Relaxed point defects in PbBeZn4CdIn8Se20 (P1)

Each is one defect in a periodic cell, named by the atoms that it adds and removes. Nearby atoms may have rearranged, and its site needn't be the most stable one. Unless it was free, the lattice is the bulk crystal's, which may come from another functional.

One interstitial Ag atom (AgBe2Cd2In16Pb2Se40Zn8, net moment 1 μB), relaxed in r2SCAN+rVV10 with the lattice free:
71
Lattice="0.005 0.0065 -11.5428 -0.0177 -12.7911 0.0004 -12.8257 -12.7956 -11.5493" pbc="T T T"
Se -12.255 -21.051 -21.473
Zn -11.367 -22.968 -20.23
Se -9.466 -22.178 -18.895
Se -11.032 -18.617 -18.881
Se -12.159 -14.466 -18.761
Se -8.506 -13.554 -18.765
Zn -10.28 -20.453 -17.405
In -9.095 -11.417 -17.363
In -11.513 -16.567 -17.338
Be -12.815 -12.802 -17.349
Pb -6.382 -19.096 -17.245
Zn -7.644 -15.265 -17.228
Se -11.179 -12.101 -15.946
Se -12.008 -21.231 -15.846
Se -8.553 -19.635 -15.784
Se -9.457 -16.143 -15.809
Se -5.883 -14.694 -15.655
Se -7.129 -11.056 -15.672
In -12.794 -19.187 -14.456
In -10.272 -14.057 -14.485
Zn -5.182 -16.665 -14.361
In -7.777 -8.923 -14.356
Se -12.415 -14.828 -13.255
Se -3.176 -15.85 -13.222
Se -10.649 -18.562 -13.147
Se -4.621 -12.223 -13.138
Se -2.041 -7.092 -13.067
Se -7.068 -17.524 -13.042
Se -8.23 -13.33 -13.039
Se -9.799 -9.794 -13.004
Se -5.744 -8.042 -12.987
Zn -4.006 -14.15 -11.717
Be -6.468 -19.138 -11.611
Cd -11.583 -16.662 -11.555
In -7.719 -15.47 -11.632
In -5.143 -10.183 -11.622
Zn -1.122 -8.823 -11.577
In -2.663 -5.003 -11.624
In -10.275 -20.529 -11.479
Pb -12.655 -12.714 -11.484
Zn -8.943 -11.53 -11.481
Se -8.091 -19.872 -10.184
Se -2.16 -13.562 -10.169
Se -3.07 -9.517 -10.176
Se -4.79 -5.619 -10.222
Se -5.685 -14.893 -10.092
Se -7.114 -10.692 -10.018
Se -0.676 -4.744 -9.951
Se -9.686 -15.754 -9.949
Se -10.541 -12.198 -9.784
In -8.952 -17.906 -8.717
In -6.518 -12.864 -8.73
In -3.878 -7.511 -8.706
Ag -2.433 -11.498 -8.599
In -1.333 -2.653 -8.564
Se -6.013 -8.333 -7.432
Se -6.907 -17.038 -7.302
Se -1.796 -6.924 -7.275
Se -4.512 -12.226 -7.189
Se -0.368 -11.022 -7.157
Se -3.409 -3.432 -7.228
In -1.238 -8.997 -5.79
Cd -5.219 -10.177 -5.689
Zn -2.556 -5.168 -5.708
In -3.868 -14.235 -5.619
Se -1.685 -13.459 -4.419
Se -0.745 -4.321 -4.275
Se -3.247 -9.339 -4.184
Se -4.318 -5.845 -4.121
In -2.503 -11.486 -2.92
Se -0.467 -10.581 -1.608
